Relaxed structures: SrAu5Zn

In SrAu5Zn, every Sr atom was replaced by Na or Ba. Each began in the structure of SrAu5Zn, and the atoms and the lattice relaxed within its symmetry.

SrAu5Zn (I-4m2), relaxed in PBEsol (GPAW):
{"group": "I-4m2", "cell": {"a": 7.137, "c": 5.301}, "sites": [["Au", "2d", 0, 0.5, 0.75], ["Au", "8g", 0.1962, 0.1962, 0.5], ["Sr", "2a", 0, 0, 0], ["Zn", "2c", 0, 0.5, 0.25]]}

SrAu5Zn (I-4m2), relaxed in BLYP (VASP):
{"group": "I-4m2", "cell": {"a": 7.495, "c": 5.479}, "sites": [["Au", "2d", 0, 0.5, 0.75], ["Au", "8g", 0.1957, 0.1957, 0.5], ["Sr", "2a", 0, 0, 0], ["Zn", "2c", 0, 0.5, 0.25]]}

NaAu5Zn (I-4m2), relaxed in PBEsol (GPAW):
{"group": "I-4m2", "cell": {"a": 6.932, "c": 5.295}, "sites": [["Au", "2d", 0, 0.5, 0.75], ["Au", "8g", 0.201, 0.201, 0.5], ["Na", "2a", 0, 0, 0], ["Zn", "2c", 0, 0.5, 0.25]]}

NaAu5Zn (I-4m2), relaxed in BLYP (VASP):
{"group": "I-4m2", "cell": {"a": 7.252, "c": 5.468}, "sites": [["Au", "2d", 0, 0.5, 0.75], ["Au", "8g", 0.1992, 0.1992, 0.5], ["Na", "2a", 0, 0, 0], ["Zn", "2c", 0, 0.5, 0.25]]}

BaAu5Zn (I-4m2), relaxed in r2SCAN (VASP):
{"group": "I-4m2", "cell": {"a": 7.303, "c": 5.4}, "sites": [["Au", "2d", 0, 0.5, 0.75], ["Au", "8g", 0.1947, 0.1947, 0.5], ["Ba", "2a", 0, 0, 0], ["Zn", "2c", 0, 0.5, 0.25]]}

BaAu5Zn (I-4m2), relaxed in PBEsol (GPAW):
{"group": "I-4m2", "cell": {"a": 7.24, "c": 5.368}, "sites": [["Au", "2d", 0, 0.5, 0.75], ["Au", "8g", 0.1949, 0.1949, 0.5], ["Ba", "2a", 0, 0, 0], ["Zn", "2c", 0, 0.5, 0.25]]}

BaAu5Zn (I-4m2), relaxed in BLYP (VASP):
{"group": "I-4m2", "cell": {"a": 7.644, "c": 5.551}, "sites": [["Au", "2d", 0, 0.5, 0.75], ["Au", "8g", 0.1944, 0.1944, 0.5], ["Ba", "2a", 0, 0, 0], ["Zn", "2c", 0, 0.5, 0.25]]}

NaAu5Zn (I-4m2), held on the lattice of SrAu5Zn, relaxed in r2SCAN (VASP):
{"group": "I-4m2", "cell": {"a": 7.191, "c": 5.329}, "sites": [["Au", "2d", 0, 0.5, 0.75], ["Au", "8g", 0.1977, 0.1977, 0.5], ["Na", "2a", 0, 0, 0], ["Zn", "2c", 0, 0.5, 0.25]]}

NaAu5Zn (I-4m2), held on the lattice of SrAu5Zn, relaxed in PBEsol (GPAW):
{"group": "I-4m2", "cell": {"a": 7.137, "c": 5.301}, "sites": [["Au", "2d", 0, 0.5, 0.75], ["Au", "8g", 0.1982, 0.1982, 0.5], ["Na", "2a", 0, 0, 0], ["Zn", "2c", 0, 0.5, 0.25]]}

NaAu5Zn (I-4m2), held on the lattice of SrAu5Zn, relaxed in BLYP (VASP):
{"group": "I-4m2", "cell": {"a": 7.495, "c": 5.48}, "sites": [["Au", "2d", 0, 0.5, 0.75], ["Au", "8g", 0.1959, 0.1959, 0.5], ["Na", "2a", 0, 0, 0], ["Zn", "2c", 0, 0.5, 0.25]]}
